Relaxed surfaces of MnNiSi2 (P21)

Miller indices refer to the conventional cell with roughly a = 4.5 Å, b = 4.5 Å, c = 4.5 Å, beta = 90.9°. A slab's termination, or an adsorbate's site, needn't be the most stable one. Unless it was free, the lattice is the bulk crystal's, which may come from another functional.

A (010) slab (8 Mn, 8 Ni and 16 Si atoms), relaxed in RPBE with the first 16 atoms held:
32
Lattice="4.562 0 0 0.0798 9.0883 0 0 0 22.0461" pbc="T T F"
Mn 2.794 0.515 5.912
Mn 2.834 5.06 5.912
Si 1.914 2.834 5.98
Si 1.954 7.378 5.98
Si 0.496 0.655 6.605
Si 0.536 5.199 6.605
Ni 4.15 2.848 6.905
Ni 4.19 7.392 6.905
Mn 1.823 3.926 8.149
Mn 1.863 8.47 8.149
Si 2.688 1.6 8.215
Si 2.727 6.144 8.215
Si 4.168 3.852 9.041
Si 4.208 8.396 9.041
Ni 0.479 1.643 9.137
Ni 0.519 6.187 9.137
Mn 2.776 0.632 10.441
Mn 2.816 5.176 10.441
Si 1.906 2.952 10.466
Si 1.946 7.496 10.466
Si 0.443 0.716 11.297
Ni 4.099 2.933 11.341
Si 0.483 5.26 11.297
Ni 4.139 7.477 11.341
Mn 1.858 3.932 12.642
Mn 1.898 8.476 12.642
Si 2.711 1.616 12.893
Si 2.751 6.16 12.893
Ni 0.443 1.728 13.44
Ni 0.483 6.272 13.44
Si 4.17 4.014 13.48
Si 4.21 8.558 13.48

A (010) slab (8 Mn, 8 Ni and 16 Si atoms), relaxed in RPBE with the first 16 atoms held:
32
Lattice="4.562 0 0 0.0798 9.0883 0 0 0 22.0461" pbc="T T F"
Si 4.182 3.99 6.03
Si 4.222 8.534 6.03
Ni 0.454 1.696 6.085
Ni 0.494 6.24 6.085
Si 2.717 1.588 6.649
Si 2.757 6.132 6.649
Mn 1.863 3.914 6.892
Mn 1.903 8.458 6.892
Ni 4.123 2.901 8.149
Ni 4.163 7.446 8.149
Si 0.434 0.692 8.246
Si 0.474 5.236 8.246
Mn 2.779 0.619 9.137
Si 1.914 2.945 9.072
Mn 2.819 5.163 9.137
Si 1.954 7.489 9.072
Ni 0.49 1.621 10.414
Ni 0.53 6.165 10.414
Si 4.177 3.866 10.548
Si 4.217 8.41 10.548
Si 2.696 1.603 11.325
Si 2.736 6.147 11.325
Mn 1.838 3.914 11.363
Mn 1.878 8.458 11.363
Ni 4.172 2.829 12.651
Ni 4.212 7.373 12.651
Si 0.536 0.633 12.96
Si 0.576 5.177 12.96
Mn 2.829 0.514 13.629
Si 1.935 2.838 13.56
Mn 2.869 5.058 13.629
Si 1.975 7.382 13.56

A (010) slab with O added as an adsorbate (16 Mn, 16 Ni, 1 O and 32 Si atoms, net moment 0.2 μB), relaxed in RPBE with the first 32 atoms held:
65
Lattice="-9.124 0 0 4.4821 -9.0883 0 0 0 22.0461" pbc="T T F"
Si -5.022 -5.098 6.03
Si -0.46 -5.098 6.03
Si -4.982 -0.554 6.03
Si -0.42 -0.554 6.03
Ni -4.188 -7.393 6.085
Ni 0.374 -7.393 6.085
Ni -4.148 -2.849 6.085
Ni 0.414 -2.849 6.085
Si -1.925 -7.5 6.649
Si 2.637 -7.5 6.649
Si -6.447 -2.956 6.649
Si -1.885 -2.956 6.649
Mn -2.779 -5.174 6.892
Mn 1.783 -5.174 6.892
Mn -7.301 -0.63 6.892
Mn -2.739 -0.63 6.892
Ni -5.081 -6.187 8.149
Ni -0.519 -6.187 8.149
Ni -5.041 -1.643 8.149
Ni -0.479 -1.643 8.149
Si -4.208 -8.396 8.246
Si 0.354 -8.396 8.246
Si -4.168 -3.852 8.246
Si 0.394 -3.852 8.246
Mn -1.863 -8.47 9.137
Mn 2.699 -8.47 9.137
Si -2.727 -6.144 9.072
Si 1.835 -6.144 9.072
Mn -6.385 -3.926 9.137
Mn -1.823 -3.926 9.137
Si -7.25 -1.6 9.072
Si -2.688 -1.6 9.072
Ni -4.143 -7.459 10.419
Ni 0.411 -7.462 10.403
Ni -4.121 -2.933 10.423
Ni 0.441 -2.921 10.411
Si -5.028 -5.238 10.545
Si -0.477 -5.226 10.542
Si -4.991 -0.676 10.534
Si -0.428 -0.675 10.545
Si -1.925 -7.498 11.295
Si 2.614 -7.478 11.333
Si -6.481 -2.937 11.317
Si -1.908 -2.948 11.319
Mn 1.749 -5.17 11.379
Mn -7.334 -0.623 11.366
Mn -2.769 -0.621 11.351
Mn -2.807 -5.184 11.454
Ni -0.493 -6.252 12.64
Ni -5.028 -1.674 12.639
Ni -5.025 -6.263 12.664
Ni -0.477 -1.704 12.653
Si -4.14 -3.822 12.826
Si 0.444 -3.872 12.907
Si -4.116 -8.499 13.014
Si 0.449 -8.437 12.958
Mn -1.801 -8.6 13.625
Mn 2.735 -8.563 13.629
Si -2.754 -6.355 13.611
Si 1.84 -6.265 13.566
Mn -6.389 -4.02 13.635
Si -7.273 -1.692 13.578
Si -2.717 -1.662 13.553
Mn -1.824 -3.984 13.705
O -2.559 -5.263 14.863

A (010) slab with O added as an adsorbate (16 Mn, 16 Ni, 1 O and 32 Si atoms, net moment 0.5 μB), relaxed in RPBE with the first 32 atoms held:
65
Lattice="-9.124 0 0 4.4821 -9.0883 0 0 0 22.0461" pbc="T T F"
Mn -1.848 -8.573 5.912
Mn 2.714 -8.573 5.912
Mn -6.37 -4.029 5.912
Mn -1.808 -4.029 5.912
Si -2.728 -6.254 5.98
Si 1.834 -6.254 5.98
Si -7.25 -1.71 5.98
Si -2.688 -1.71 5.98
Si -4.146 -8.434 6.605
Si 0.416 -8.434 6.605
Si -4.106 -3.889 6.605
Si 0.456 -3.889 6.605
Ni -5.054 -6.24 6.905
Ni -0.492 -6.24 6.905
Ni -5.014 -1.696 6.905
Ni -0.452 -1.696 6.905
Mn -2.819 -5.163 8.149
Mn 1.743 -5.163 8.149
Mn -7.341 -0.619 8.149
Mn -2.779 -0.619 8.149
Si -1.954 -7.489 8.215
Si 2.608 -7.489 8.215
Si -6.476 -2.945 8.215
Si -1.914 -2.945 8.215
Si -5.035 -5.236 9.041
Si -0.474 -5.236 9.041
Si -4.996 -0.692 9.041
Si -0.434 -0.692 9.041
Ni -4.163 -7.446 9.137
Ni 0.399 -7.446 9.137
Ni -4.123 -2.901 9.137
Ni 0.439 -2.901 9.137
Mn -1.852 -8.454 10.444
Mn 2.685 -8.465 10.447
Mn -6.393 -3.911 10.431
Mn -1.834 -3.906 10.419
Si -2.737 -6.135 10.452
Si 1.829 -6.146 10.465
Si -7.247 -1.594 10.468
Si -2.715 -1.576 10.501
Si -4.21 -8.385 11.3
Si 0.395 -8.398 11.313
Ni -5.096 -6.167 11.322
Ni -0.544 -6.144 11.304
Si -4.177 -3.841 11.287
Si 0.398 -3.822 11.286
Ni -5.044 -1.597 11.399
Ni -0.507 -1.594 11.353
Mn -2.792 -5.155 12.621
Mn 1.791 -5.146 12.63
Mn -7.286 -0.612 12.64
Si -1.806 -3.039 12.804
Si -6.436 -2.937 12.842
Mn -2.744 -0.675 12.849
Si 2.65 -7.462 12.897
Si -1.947 -7.396 12.893
Ni 0.365 -7.305 13.395
Ni 0.43 -2.814 13.437
Ni -4.195 -7.383 13.458
Si -5.034 -5.164 13.493
Si -0.456 -5.092 13.48
Ni -4.073 -3.007 13.489
Si -0.364 -0.527 13.515
Si -5.155 -0.305 13.535
O -4.019 -1.235 14.36
